Relaxed structures from a DFT study of interstitial N at the (211) twin boundary in θ-CuAl2

They can include metastable forms and reference structures, such as a clean host or a free molecule. Learned potentials proposed many of the starting structures, and made any amorphous part.

A periodic cell (Al96Cu48N), relaxed in r2SCAN with the first 24 atoms held:
145
Lattice="6.8402 -4.8015 0 1.689 9.603 0 0 0 28.1067" pbc="T T T"
Cu 1.464 2.077 0.713
Cu 2.308 6.878 0.713
Al 4.456 -0.753 1.02
Al 5.3 4.048 1.02
Al 5.98 -3.622 1.318
Al 6.825 1.18 1.318
Al 1.536 -0.371 1.495
Al 2.381 4.43 1.495
Al 3.8 1.877 1.702
Al 4.644 6.678 1.702
Cu 6.787 -1.255 1.821
Cu 7.631 3.546 1.821
Cu 1.587 2.341 26.371
Cu 2.431 7.142 26.371
Al 5.429 0.671 26.752
Al 6.273 5.473 26.752
Al 0.71 0.084 27.033
Al 1.554 4.885 27.033
Al 2.979 -1.721 27.088
Al 3.823 3.08 27.088
Al 6.177 -1.979 27.387
Al 7.022 2.823 27.387
Cu 3.087 0.707 27.653
Cu 3.932 5.509 27.653
Cu 5.327 0.293 3.055
Cu 6.171 5.094 3.054
Al 1.456 2.051 3.262
Al 2.3 6.852 3.26
Al 5.309 -2.192 3.704
Al 3.005 -0.576 3.672
Al 6.155 2.61 3.704
Al 3.849 4.225 3.672
Al 7.637 -0.093 3.999
Al 8.483 4.707 4.001
Cu 3.805 1.753 4.232
Cu 4.649 6.554 4.234
Cu 2.297 3.212 5.392
Cu 3.144 8.009 5.397
Al 5.3 0.216 5.605
Al 6.148 5.018 5.602
Al 6.806 -2.437 5.92
Al 7.648 2.366 5.921
Al 2.314 0.745 6.053
Al 3.164 5.544 6.063
Al 3.81 -1.905 6.34
Al 4.655 2.898 6.336
Cu 7.649 -0.108 6.547
Cu 8.494 4.689 6.547
Cu 5.307 -3.438 7.708
Cu 6.151 1.357 7.713
Al 2.306 3.148 7.938
Al 3.15 7.942 7.949
Al 6.139 -1.114 8.338
Al 3.805 0.494 8.282
Al 6.965 3.693 8.327
Al 4.654 5.302 8.287
Al 0.824 1.014 8.659
Al 1.662 5.807 8.682
Cu 3.805 -1.972 8.887
Cu 4.638 2.821 8.877
Cu 2.318 -0.54 10.104
Cu 3.162 4.272 10.085
Al 5.315 -3.503 10.245
Al 6.139 1.285 10.24
Al 0.824 3.427 10.529
Al 1.639 8.209 10.491
Al 3.203 1.804 10.736
Al 4.062 6.583 10.748
Al 4.687 -0.834 11.012
Al 5.504 3.986 11
Cu 0.823 0.964 11.177
Cu 1.672 5.742 11.236
Cu 6.163 -2.367 12.313
Cu 6.941 2.437 12.285
Al 2.428 -0.506 12.625
Al 3.213 4.183 12.656
Al 7.01 -0.071 12.983
Al 4.717 1.7 13.049
Al 8.012 4.648 13.014
Al 5.616 6.487 13.018
Al 1.611 2.077 13.276
Al 2.318 6.672 13.394
Cu 4.656 -0.741 13.622
Cu 5.556 4.065 13.594
N 2.705 8.475 13.636
Cu 6.256 -2.164 14.76
Cu 6.965 2.533 14.796
Al 3.243 0.765 15.114
Al 4.108 5.497 15.076
Al 1.719 3.562 15.437
Al 6.967 5.117 15.549
Al 2.469 8.387 15.482
Al 6.134 0.264 15.591
Al 3.904 -1.903 15.769
Al 4.717 2.894 15.789
Cu 1.751 5.993 15.898
Cu 0.896 1.234 15.962
Cu 2.364 -0.327 17.124
Cu 3.224 4.481 17.147
Al 6.229 -2.086 17.348
Al 7.065 2.702 17.329
Al 4.678 0.55 17.767
Al 2.379 2.163 17.814
Al 5.542 5.35 17.751
Al 3.237 6.953 17.776
Al 0.034 0.042 18.093
Al 0.905 4.85 18.093
Cu 3.888 -1.779 18.319
Cu 4.731 3.022 18.332
Cu 5.397 -3.232 19.489
Cu 6.246 1.565 19.478
Al 2.39 -0.237 19.677
Al 3.243 4.562 19.698
Al 0.89 2.426 20.023
Al 1.746 7.228 19.996
Al 5.384 -0.765 20.134
Al 6.229 4.037 20.133
Al 3.882 1.881 20.433
Al 4.733 6.686 20.431
Cu 0.051 0.096 20.642
Cu 0.898 4.904 20.641
Cu 2.393 3.431 21.81
Cu 3.243 8.234 21.802
Al 5.405 -3.145 22.035
Al 6.248 1.655 22.03
Al 3.896 -0.504 22.368
Al 1.566 1.105 22.427
Al 4.74 4.297 22.368
Al 2.411 5.909 22.422
Al 6.89 -1.013 22.768
Al 7.739 3.788 22.77
Cu 3.907 1.965 22.975
Cu 4.75 6.768 22.974
Cu 5.397 0.529 24.174
Cu 6.24 5.328 24.175
Al 2.411 3.5 24.331
Al 3.259 8.3 24.332
Al 6.889 -3.395 24.616
Al 7.736 1.407 24.613
Al 4.522 -1.799 24.822
Al 5.367 3.002 24.825
Al 3.068 0.797 25.096
Al 3.912 5.602 25.096
Cu 6.903 -0.911 25.316
Cu 7.749 3.889 25.315

A periodic cell (Al96Cu48N), relaxed in r2SCAN with the first 24 atoms held:
145
Lattice="6.8402 -4.8015 0 1.689 9.603 0 0 0 28.1067" pbc="T T T"
Cu 1.464 2.077 0.713
Cu 2.308 6.878 0.713
Al 4.456 -0.753 1.02
Al 5.3 4.048 1.02
Al 5.98 -3.622 1.318
Al 6.825 1.18 1.318
Al 1.536 -0.371 1.495
Al 2.381 4.43 1.495
Al 3.8 1.877 1.702
Al 4.644 6.678 1.702
Cu 6.787 -1.255 1.821
Cu 7.631 3.546 1.821
Cu 1.587 2.341 26.371
Cu 2.431 7.142 26.371
Al 5.429 0.671 26.752
Al 6.273 5.473 26.752
Al 0.71 0.084 27.033
Al 1.554 4.885 27.033
Al 2.979 -1.721 27.088
Al 3.823 3.08 27.088
Al 6.177 -1.979 27.387
Al 7.022 2.823 27.387
Cu 3.087 0.707 27.653
Cu 3.932 5.509 27.653
Cu 5.318 0.296 3.053
Cu 6.165 5.094 3.053
Al 1.45 2.047 3.26
Al 2.293 6.851 3.26
Al 5.3 -2.191 3.703
Al 2.997 -0.578 3.672
Al 6.147 2.611 3.703
Al 3.843 4.222 3.674
Al 7.626 -0.095 4
Al 8.473 4.711 4.001
Cu 3.795 1.752 4.24
Cu 4.637 6.554 4.232
Cu 2.283 3.205 5.4
Cu 3.124 8.009 5.395
Al 5.287 0.213 5.601
Al 6.127 5.014 5.601
Al 6.785 -2.447 5.918
Al 7.625 2.359 5.924
Al 3.134 5.542 6.039
Al 2.294 0.739 6.055
Al 3.793 -1.908 6.335
Al 4.634 2.901 6.357
Cu 7.624 -0.116 6.542
Cu 8.473 4.678 6.555
Cu 5.282 -3.454 7.707
Cu 6.122 1.356 7.717
Al 2.264 3.137 7.949
Al 3.127 7.939 7.952
Al 6.091 -1.12 8.304
Al 3.788 0.48 8.282
Al 6.952 3.672 8.334
Al 4.632 5.297 8.255
Al 0.794 0.993 8.68
Al 1.626 5.811 8.671
Cu 3.772 -1.984 8.879
Cu 4.612 2.81 8.918
Cu 3.141 4.308 10.034
Cu 2.306 -0.547 10.117
Al 5.291 -3.481 10.237
Al 6.128 1.274 10.25
Al 0.747 3.409 10.477
Al 1.638 8.146 10.531
Al 3.081 1.807 10.685
Al 4.027 6.571 10.74
Al 4.65 -0.846 11.02
Al 5.544 4.034 10.973
Cu 0.741 0.853 11.204
Cu 1.633 5.672 11.257
Cu 6.176 -2.355 12.311
Cu 6.929 2.433 12.303
N 3.179 2.317 12.503
Al 3.24 4.203 12.629
Al 2.263 -0.831 12.688
Al 7.024 -0.12 13.014
Al 7.915 4.671 12.991
Al 5.624 6.498 13.01
Al 4.797 1.714 13.217
Al 1.554 1.862 13.355
Al 2.317 6.714 13.37
Cu 4.623 -0.735 13.603
Cu 5.56 4.132 13.618
Cu 6.288 -2.077 14.766
Cu 7.099 2.681 14.779
Al 4.086 5.513 15.051
Al 3.331 0.682 15.199
Al 1.727 3.625 15.44
Al 2.619 8.392 15.382
Al 6.202 0.345 15.606
Al 7.074 5.159 15.556
Al 3.934 -1.943 15.783
Al 4.764 2.929 15.787
Cu 0.983 1.228 15.859
Cu 1.787 6.065 15.934
Cu 3.258 4.52 17.147
Cu 2.395 -0.334 17.168
Al 6.304 -2.076 17.327
Al 7.107 2.74 17.341
Al 5.589 5.363 17.737
Al 4.729 0.551 17.763
Al 2.417 2.18 17.776
Al 3.258 6.978 17.812
Al 0.094 0.067 18.081
Al 0.938 4.883 18.094
Cu 3.939 -1.782 18.324
Cu 4.767 3.038 18.312
Cu 5.447 -3.226 19.479
Cu 6.268 1.581 19.485
Al 2.428 -0.236 19.696
Al 3.268 4.577 19.688
Al 0.935 2.435 19.997
Al 1.762 7.239 20.021
Al 5.417 -0.758 20.14
Al 6.261 4.05 20.131
Al 3.915 1.897 20.428
Al 4.766 6.689 20.429
Cu 0.083 0.109 20.645
Cu 0.921 4.913 20.642
Cu 2.42 3.44 21.8
Cu 3.265 8.241 21.807
Al 5.43 -3.145 22.035
Al 6.266 1.665 22.033
Al 3.919 -0.498 22.366
Al 1.592 1.114 22.424
Al 4.768 4.3 22.363
Al 2.434 5.915 22.425
Al 6.91 -1.005 22.769
Al 7.752 3.794 22.769
Cu 3.924 1.973 22.975
Cu 4.771 6.772 22.968
Cu 5.408 0.533 24.175
Cu 6.251 5.334 24.179
Al 2.423 3.5 24.331
Al 3.268 8.3 24.332
Al 6.898 -3.391 24.611
Al 7.748 1.409 24.61
Al 4.531 -1.793 24.823
Al 5.377 3.007 24.825
Al 3.076 0.804 25.094
Al 3.916 5.605 25.091
Cu 6.911 -0.911 25.314
Cu 7.756 3.891 25.314

A periodic cell (Al96Cu48N), relaxed in r2SCAN with the first 24 atoms held:
145
Lattice="6.8402 -4.8015 0 1.689 9.603 0 0 0 28.1067" pbc="T T T"
Cu 1.464 2.077 0.713
Cu 2.308 6.878 0.713
Al 4.456 -0.753 1.02
Al 5.3 4.048 1.02
Al 5.98 -3.622 1.318
Al 6.825 1.18 1.318
Al 1.536 -0.371 1.495
Al 2.381 4.43 1.495
Al 3.8 1.877 1.702
Al 4.644 6.678 1.702
Cu 6.787 -1.255 1.821
Cu 7.631 3.546 1.821
Cu 1.587 2.341 26.371
Cu 2.431 7.142 26.371
Al 5.429 0.671 26.752
Al 6.273 5.473 26.752
Al 0.71 0.084 27.033
Al 1.554 4.885 27.033
Al 2.979 -1.721 27.088
Al 3.823 3.08 27.088
Al 6.177 -1.979 27.387
Al 7.022 2.823 27.387
Cu 3.087 0.707 27.653
Cu 3.932 5.509 27.653
Cu 5.327 0.288 3.055
Cu 6.172 5.09 3.055
Al 1.457 2.046 3.26
Al 2.301 6.848 3.261
Al 5.312 -2.197 3.705
Al 3.006 -0.584 3.67
Al 6.157 2.606 3.707
Al 3.851 4.218 3.669
Al 7.639 -0.096 4.003
Al 8.486 4.705 4.001
Cu 3.808 1.746 4.233
Cu 4.652 6.547 4.236
Cu 2.3 3.2 5.392
Cu 3.144 8.002 5.395
Al 5.302 0.208 5.604
Al 6.152 5.012 5.604
Al 6.803 -2.453 5.917
Al 7.651 2.347 5.919
Al 2.317 0.732 6.047
Al 3.157 5.534 6.052
Al 3.816 -1.913 6.339
Al 4.662 2.89 6.336
Cu 7.648 -0.133 6.552
Cu 8.498 4.676 6.551
Cu 5.313 -3.46 7.72
Cu 6.157 1.343 7.715
Al 2.304 3.118 7.943
Al 3.15 7.923 7.944
Al 6.143 -1.135 8.345
Al 3.815 0.477 8.274
Al 6.985 3.665 8.329
Al 4.654 5.278 8.272
Al 0.823 0.988 8.681
Al 1.673 5.784 8.669
Cu 3.806 -1.992 8.879
Cu 4.647 2.81 8.878
Cu 2.326 -0.546 10.085
Cu 3.172 4.238 10.093
Al 6.144 1.276 10.231
Al 5.316 -3.507 10.252
Al 0.829 3.368 10.534
Al 1.678 8.177 10.505
Al 3.204 1.773 10.746
Al 4.032 6.577 10.711
Al 4.663 -0.828 11.003
Al 5.499 3.986 11.011
Cu 0.824 0.896 11.237
Cu 1.662 5.677 11.209
Cu 6.984 2.435 12.237
Cu 6.155 -2.353 12.315
Al 2.305 -0.7 12.651
Al 3.162 4.107 12.684
Al 7.878 4.662 12.922
Al 5.6 6.472 12.929
Al 7.04 -0.089 12.982
Al 4.769 1.687 13.006
Al 1.564 1.967 13.312
Al 2.4 6.736 13.261
Cu 4.647 -0.757 13.562
Cu 5.51 4.071 13.602
Cu 7.08 2.589 14.662
Cu 6.269 -2.079 14.784
Al 3.265 0.686 15.02
Al 4.107 5.552 15.033
Al 2.706 8.392 15.226
Al 1.752 3.66 15.335
Al 7.071 5.201 15.401
Al 6.172 0.343 15.545
Al 3.931 -1.899 15.738
Al 4.662 2.854 15.683
Cu 0.987 1.272 15.813
Cu 1.796 6.103 15.898
Cu 2.354 -0.308 17.097
Cu 3.273 4.517 17.091
N 7.102 4.512 17.136
Al 6.968 2.647 17.237
Al 6.3 -1.938 17.336
Al 4.683 0.58 17.723
Al 2.354 2.195 17.753
Al 5.555 5.345 17.85
Al 3.247 6.996 17.769
Al 0.109 0.234 18.082
Al 0.968 4.932 18.084
Cu 3.914 -1.771 18.273
Cu 4.663 3.007 18.331
Cu 6.26 1.633 19.455
Cu 5.402 -3.139 19.553
Al 2.406 -0.237 19.666
Al 3.248 4.59 19.688
Al 0.898 2.465 19.997
Al 1.76 7.25 20.007
Al 5.384 -0.692 20.124
Al 6.198 4.049 20.243
Al 3.876 1.891 20.439
Al 4.736 6.716 20.427
Cu 0.041 0.117 20.609
Cu 0.896 4.934 20.627
Cu 2.389 3.455 21.801
Cu 3.247 8.265 21.799
Al 6.24 1.675 22.023
Al 5.412 -3.115 22.063
Al 3.899 -0.482 22.361
Al 1.558 1.13 22.405
Al 4.712 4.318 22.414
Al 2.414 5.94 22.409
Al 6.899 -0.982 22.769
Al 7.741 3.808 22.764
Cu 3.895 1.98 22.977
Cu 4.752 6.788 22.976
Cu 5.395 0.546 24.173
Cu 6.243 5.342 24.185
Al 2.407 3.509 24.334
Al 3.257 8.305 24.332
Al 6.892 -3.387 24.612
Al 7.737 1.412 24.604
Al 4.529 -1.788 24.817
Al 5.368 3.013 24.826
Al 3.066 0.808 25.092
Al 3.913 5.608 25.097
Cu 6.903 -0.903 25.315
Cu 7.752 3.891 25.313

A periodic cell (Al96Cu48N), relaxed in r2SCAN with the first 24 atoms held:
145
Lattice="6.8402 -4.8015 0 1.689 9.603 0 0 0 28.1067" pbc="T T T"
Cu 1.464 2.077 0.713
Cu 2.308 6.878 0.713
Al 4.456 -0.753 1.02
Al 5.3 4.048 1.02
Al 5.98 -3.622 1.318
Al 6.825 1.18 1.318
Al 1.536 -0.371 1.495
Al 2.381 4.43 1.495
Al 3.8 1.877 1.702
Al 4.644 6.678 1.702
Cu 6.787 -1.255 1.821
Cu 7.631 3.546 1.821
Cu 1.587 2.341 26.371
Cu 2.431 7.142 26.371
Al 5.429 0.671 26.752
Al 6.273 5.473 26.752
Al 0.71 0.084 27.033
Al 1.554 4.885 27.033
Al 2.979 -1.721 27.088
Al 3.823 3.08 27.088
Al 6.177 -1.979 27.387
Al 7.022 2.823 27.387
Cu 3.087 0.707 27.653
Cu 3.932 5.509 27.653
Cu 5.319 0.271 3.053
Cu 6.164 5.072 3.054
Al 1.442 2.022 3.253
Al 2.285 6.819 3.254
Al 5.299 -2.216 3.699
Al 2.995 -0.621 3.67
Al 6.144 2.584 3.7
Al 3.839 4.181 3.67
Al 7.625 -0.126 4.006
Al 8.472 4.677 4.003
Cu 3.791 1.708 4.232
Cu 4.635 6.51 4.228
Cu 2.274 3.15 5.389
Cu 3.121 7.953 5.385
Al 5.271 0.148 5.596
Al 6.118 4.952 5.594
Al 6.775 -2.519 5.919
Al 7.622 2.282 5.921
Al 2.283 0.681 6.039
Al 3.125 5.485 6.036
Al 3.787 -1.978 6.341
Al 4.631 2.829 6.34
Cu 7.612 -0.196 6.549
Cu 8.457 4.606 6.541
Cu 5.271 -3.547 7.718
Cu 6.115 1.261 7.716
Al 2.256 3.035 7.932
Al 3.099 7.836 7.923
Al 3.768 0.384 8.248
Al 4.605 5.189 8.248
Al 6.103 -1.221 8.338
Al 6.955 3.582 8.345
Al 0.771 0.898 8.681
Al 1.617 5.713 8.678
Cu 3.761 -2.091 8.878
Cu 4.612 2.731 8.875
Cu 2.245 -0.661 10.048
Cu 3.096 4.166 10.061
Al 5.254 -3.645 10.25
Al 6.099 1.19 10.247
Al 0.755 3.25 10.521
Al 3.046 1.687 10.593
Al 1.587 8.057 10.562
Al 3.926 6.479 10.674
Al 4.602 -0.959 10.977
Al 5.422 3.852 11.034
Cu 1.582 5.595 11.233
Cu 0.762 0.769 11.257
Cu 6.071 -2.537 12.352
Cu 6.883 2.263 12.422
Al 2.238 -0.833 12.604
Al 3.07 4.02 12.634
Al 4.568 1.484 12.707
Al 6.909 -0.282 12.835
Al 7.729 4.586 12.899
Al 5.469 6.306 12.863
Al 1.529 1.869 13.362
Al 2.315 6.658 13.356
Cu 4.547 -0.937 13.499
Cu 5.367 3.88 13.574
Cu 6.358 -1.931 14.796
Cu 7.3 2.986 14.807
Al 3.344 0.605 14.998
Al 4.114 5.483 15.009
Al 6.457 0.542 15.345
Al 1.847 3.731 15.313
Al 2.776 8.508 15.284
Al 7.27 5.314 15.578
Al 3.956 -2.011 15.737
N 4.85 1.212 15.936
Cu 1.131 1.395 15.899
Al 4.999 3.078 15.899
Cu 1.877 6.187 15.938
Cu 3.314 4.585 17.142
Cu 2.414 -0.23 17.171
Al 6.349 -1.94 17.33
Al 7.286 2.937 17.415
Al 5.655 5.472 17.729
Al 4.718 0.71 17.756
Al 3.325 7.071 17.803
Al 2.414 2.342 17.853
Al 0.174 0.26 18.117
Al 1 4.994 18.081
Cu 3.991 -1.645 18.273
Cu 4.817 3.204 18.398
Cu 6.309 1.686 19.446
Cu 5.459 -3.1 19.494
Al 2.46 -0.138 19.697
Al 3.288 4.694 19.719
Al 0.93 2.547 20.049
Al 1.8 7.334 20.023
Al 5.452 -0.64 20.124
Al 6.303 4.174 20.167
Al 3.933 1.995 20.424
Al 4.798 6.815 20.414
Cu 0.947 5.017 20.644
Cu 0.111 0.209 20.653
Cu 2.439 3.527 21.824
Cu 3.287 8.325 21.813
Al 6.288 1.739 22.028
Al 5.445 -3.067 22.051
Al 3.942 -0.438 22.355
Al 1.608 1.195 22.432
Al 4.779 4.362 22.38
Al 2.447 5.998 22.43
Al 6.936 -0.931 22.767
Al 7.772 3.866 22.768
Cu 3.944 2.028 22.967
Cu 4.782 6.837 22.972
Cu 5.417 0.575 24.174
Cu 6.26 5.381 24.179
Al 2.429 3.53 24.348
Al 3.271 8.337 24.348
Al 6.905 -3.368 24.611
Al 7.747 1.436 24.611
Al 4.539 -1.754 24.832
Al 5.385 3.046 24.828
Al 3.087 0.835 25.087
Al 3.929 5.638 25.087
Cu 6.914 -0.887 25.317
Cu 7.758 3.913 25.317

A periodic cell (Al96Cu48N), relaxed in r2SCAN with the first 24 atoms held:
145
Lattice="6.8402 -4.8015 0 1.689 9.603 0 0 0 28.1067" pbc="T T T"
Cu 1.464 2.077 0.713
Cu 2.308 6.878 0.713
Al 4.456 -0.753 1.02
Al 5.3 4.048 1.02
Al 5.98 -3.622 1.318
Al 6.825 1.18 1.318
Al 1.536 -0.371 1.495
Al 2.381 4.43 1.495
Al 3.8 1.877 1.702
Al 4.644 6.678 1.702
Cu 6.787 -1.255 1.821
Cu 7.631 3.546 1.821
Cu 1.587 2.341 26.371
Cu 2.431 7.142 26.371
Al 5.429 0.671 26.752
Al 6.273 5.473 26.752
Al 0.71 0.084 27.033
Al 1.554 4.885 27.033
Al 2.979 -1.721 27.088
Al 3.823 3.08 27.088
Al 6.177 -1.979 27.387
Al 7.022 2.823 27.387
Cu 3.087 0.707 27.653
Cu 3.932 5.509 27.653
Cu 5.323 0.291 3.056
Cu 6.165 5.099 3.055
Al 1.45 2.051 3.26
Al 2.295 6.857 3.261
Al 5.306 -2.191 3.712
Al 3.001 -0.574 3.671
Al 6.149 2.612 3.702
Al 3.847 4.23 3.673
Al 7.63 -0.092 4.004
Al 8.471 4.715 4.002
Cu 3.801 1.758 4.229
Cu 4.64 6.561 4.239
Cu 2.288 3.22 5.39
Cu 3.121 8.015 5.392
Al 5.294 0.227 5.609
Al 6.141 5.035 5.606
Al 6.793 -2.429 5.927
Al 7.622 2.365 5.932
Al 2.266 0.753 6.01
Al 3.14 5.554 6.053
Al 3.793 -1.892 6.349
Al 4.649 2.915 6.322
Cu 7.637 -0.103 6.558
Cu 8.466 4.69 6.554
Cu 5.294 -3.428 7.73
Cu 6.124 1.347 7.753
Al 2.288 3.149 7.946
Al 3.121 7.933 7.935
Al 3.747 0.495 8.176
Al 6.146 -1.122 8.343
Al 6.957 3.702 8.335
Al 4.635 5.333 8.282
Al 0.808 1.005 8.683
Al 1.659 5.786 8.696
Cu 4.628 2.876 8.83
Cu 3.804 -1.939 8.909
Cu 2.244 -0.575 10.065
Cu 3.166 4.262 10.127
Al 5.348 -3.457 10.255
Al 6.177 1.442 10.263
Al 1.629 8.209 10.531
Al 3.15 1.776 10.612
Al 0.815 3.403 10.557
Al 4.011 6.592 10.764
Al 5.534 4.106 11.006
Al 4.529 -0.903 11.119
Cu 0.847 0.909 11.273
N 4.696 0.956 11.33
Cu 1.614 5.704 11.266
Cu 6.153 -2.313 12.32
Cu 7.049 2.546 12.342
Al 3.15 4.116 12.686
Al 2.232 -0.741 12.758
Al 7.888 4.779 13.043
Al 5.596 6.484 13.028
Al 7.191 -0.185 13.139
Al 4.842 1.643 13.098
Al 1.582 1.968 13.348
Al 2.4 6.722 13.359
Cu 5.475 4.039 13.585
Cu 4.647 -0.797 13.699
Cu 6.252 -2.197 14.797
Cu 7.089 2.665 14.777
Al 3.298 0.72 15.097
Al 4.11 5.494 15.079
Al 2.59 8.362 15.398
Al 1.71 3.557 15.467
Al 6.16 0.311 15.572
Al 7.028 5.094 15.6
Al 3.915 -1.963 15.807
Al 4.762 2.895 15.79
Cu 0.963 1.187 15.887
Cu 1.773 6.005 15.883
Cu 2.404 -0.337 17.135
Cu 3.235 4.483 17.145
Al 6.277 -2.108 17.344
Al 7.106 2.705 17.33
Al 4.715 0.546 17.758
Al 2.412 2.148 17.801
Al 5.552 5.349 17.763
Al 3.246 6.959 17.786
Al 0.091 0.036 18.09
Al 0.92 4.85 18.084
Cu 3.921 -1.786 18.325
Cu 4.758 3.02 18.32
Cu 5.429 -3.245 19.482
Cu 6.27 1.565 19.475
Al 2.421 -0.249 19.69
Al 3.264 4.563 19.693
Al 0.917 2.419 20.006
Al 1.764 7.224 20.007
Al 5.411 -0.773 20.138
Al 6.251 4.032 20.136
Al 3.91 1.878 20.427
Al 4.758 6.679 20.429
Cu 0.075 0.091 20.644
Cu 0.917 4.898 20.637
Cu 2.412 3.427 21.802
Cu 3.261 8.226 21.805
Al 5.424 -3.151 22.032
Al 6.268 1.649 22.031
Al 3.92 -0.512 22.366
Al 1.583 1.103 22.425
Al 4.757 4.291 22.365
Al 2.427 5.902 22.425
Al 6.905 -1.016 22.768
Al 7.752 3.783 22.77
Cu 3.921 1.96 22.969
Cu 4.766 6.762 22.971
Cu 5.406 0.526 24.177
Cu 6.248 5.326 24.175
Al 2.422 3.494 24.328
Al 3.267 8.294 24.331
Al 6.897 -3.396 24.611
Al 7.743 1.405 24.61
Al 4.532 -1.801 24.82
Al 5.373 3.001 24.824
Al 3.073 0.796 25.094
Al 3.915 5.598 25.095
Cu 6.911 -0.914 25.315
Cu 7.755 3.888 25.313

A periodic cell (Al96Cu48N), relaxed in r2SCAN with the first 24 atoms held:
145
Lattice="6.8402 -4.8015 0 1.689 9.603 0 0 0 28.1067" pbc="T T T"
Cu 1.464 2.077 0.713
Cu 2.308 6.878 0.713
Al 4.456 -0.753 1.02
Al 5.3 4.048 1.02
Al 5.98 -3.622 1.318
Al 6.825 1.18 1.318
Al 1.536 -0.371 1.495
Al 2.381 4.43 1.495
Al 3.8 1.877 1.702
Al 4.644 6.678 1.702
Cu 6.787 -1.255 1.821
Cu 7.631 3.546 1.821
Cu 1.587 2.341 26.371
Cu 2.431 7.142 26.371
Al 5.429 0.671 26.752
Al 6.273 5.473 26.752
Al 0.71 0.084 27.033
Al 1.554 4.885 27.033
Al 2.979 -1.721 27.088
Al 3.823 3.08 27.088
Al 6.177 -1.979 27.387
Al 7.022 2.823 27.387
Cu 3.087 0.707 27.653
Cu 3.932 5.509 27.653
Cu 6.164 5.09 3.05
Cu 5.316 0.29 3.052
Al 1.443 2.041 3.255
Al 2.289 6.842 3.258
Al 5.3 -2.197 3.7
Al 2.996 -0.588 3.671
Al 6.141 2.606 3.699
Al 3.84 4.217 3.674
Al 7.621 -0.101 4
Al 8.468 4.703 3.999
Cu 3.787 1.744 4.231
Cu 4.636 6.544 4.226
Cu 2.27 3.195 5.39
Cu 3.117 7.998 5.383
Al 5.274 0.196 5.596
Al 6.122 5.005 5.594
Al 6.773 -2.454 5.929
Al 7.625 2.345 5.921
Al 2.283 0.728 6.043
Al 3.126 5.534 6.039
Al 3.777 -1.924 6.332
Al 4.623 2.891 6.329
Cu 7.615 -0.132 6.544
Cu 8.461 4.673 6.545
Cu 5.261 -3.472 7.716
Cu 6.106 1.339 7.696
Al 2.252 3.13 7.944
Al 3.092 7.908 7.928
Al 6.096 -1.137 8.338
Al 3.772 0.47 8.26
Al 6.939 3.661 8.332
Al 4.595 5.284 8.274
Al 0.763 0.989 8.67
Al 1.59 5.796 8.69
Cu 3.75 -1.997 8.866
Cu 4.597 2.829 8.851
Cu 2.233 -0.561 10.05
Cu 3.078 4.268 10.088
Al 6.062 1.313 10.232
Al 5.226 -3.511 10.261
Al 0.752 3.397 10.538
Al 1.575 8.189 10.541
Al 3.119 1.762 10.623
Al 3.94 6.606 10.698
Al 4.554 -0.806 10.987
Al 5.401 3.986 11.01
Cu 0.746 0.925 11.216
Cu 1.534 5.743 11.259
Cu 6.027 -2.305 12.314
Cu 6.782 2.469 12.356
Al 2.182 -0.665 12.643
Al 3.205 4.48 12.602
Al 6.708 0.022 12.837
Al 7.738 4.733 12.874
Al 5.464 6.59 12.986
Al 4.343 1.977 13.134
Al 1.285 1.812 13.409
Al 2.24 6.846 13.357
Cu 4.471 -0.597 13.608
N 2.68 3.016 13.603
Cu 5.502 4.203 13.669
Cu 6.278 -1.905 14.766
Cu 7.115 2.8 14.809
Al 4.142 5.661 15.149
Al 3.281 0.772 15.266
Al 1.91 3.583 15.275
Al 2.596 8.464 15.415
Al 7.061 5.267 15.533
Al 6.237 0.44 15.564
Al 3.941 -1.823 15.801
Cu 0.909 1.294 15.917
Al 4.842 2.987 15.863
Cu 1.792 6.054 15.881
Cu 3.259 4.532 17.137
Cu 2.383 -0.292 17.21
Al 6.27 -2.006 17.345
Al 7.145 2.763 17.368
Al 2.436 2.225 17.74
Al 4.738 0.594 17.776
Al 5.595 5.398 17.75
Al 3.262 6.997 17.795
Al 0.072 0.121 18.082
Al 0.947 4.914 18.094
Cu 3.928 -1.742 18.348
Cu 4.783 3.079 18.359
Cu 5.438 -3.188 19.5
Cu 6.284 1.61 19.506
Al 2.431 -0.2 19.718
Al 3.266 4.604 19.692
Al 0.947 2.458 19.988
Al 1.778 7.249 20.019
Al 5.421 -0.723 20.145
Al 6.272 4.079 20.15
Al 3.924 1.923 20.437
Al 4.763 6.71 20.442
Cu 0.088 0.132 20.639
Cu 0.926 4.922 20.651
Cu 2.425 3.456 21.81
Cu 3.265 8.259 21.814
Al 5.427 -3.129 22.045
Al 6.278 1.678 22.047
Al 3.92 -0.486 22.373
Al 1.592 1.131 22.426
Al 4.766 4.319 22.375
Al 2.437 5.931 22.429
Al 6.915 -0.996 22.774
Al 7.758 3.812 22.772
Cu 3.928 1.988 22.979
Cu 4.771 6.787 22.982
Cu 5.409 0.542 24.179
Cu 6.255 5.343 24.182
Al 2.427 3.509 24.34
Al 3.27 8.312 24.339
Al 6.901 -3.388 24.612
Al 7.744 1.413 24.613
Al 4.532 -1.786 24.831
Al 5.378 3.017 24.831
Al 3.08 0.814 25.096
Al 3.921 5.611 25.093
Cu 6.912 -0.908 25.316
Cu 7.758 3.894 25.318
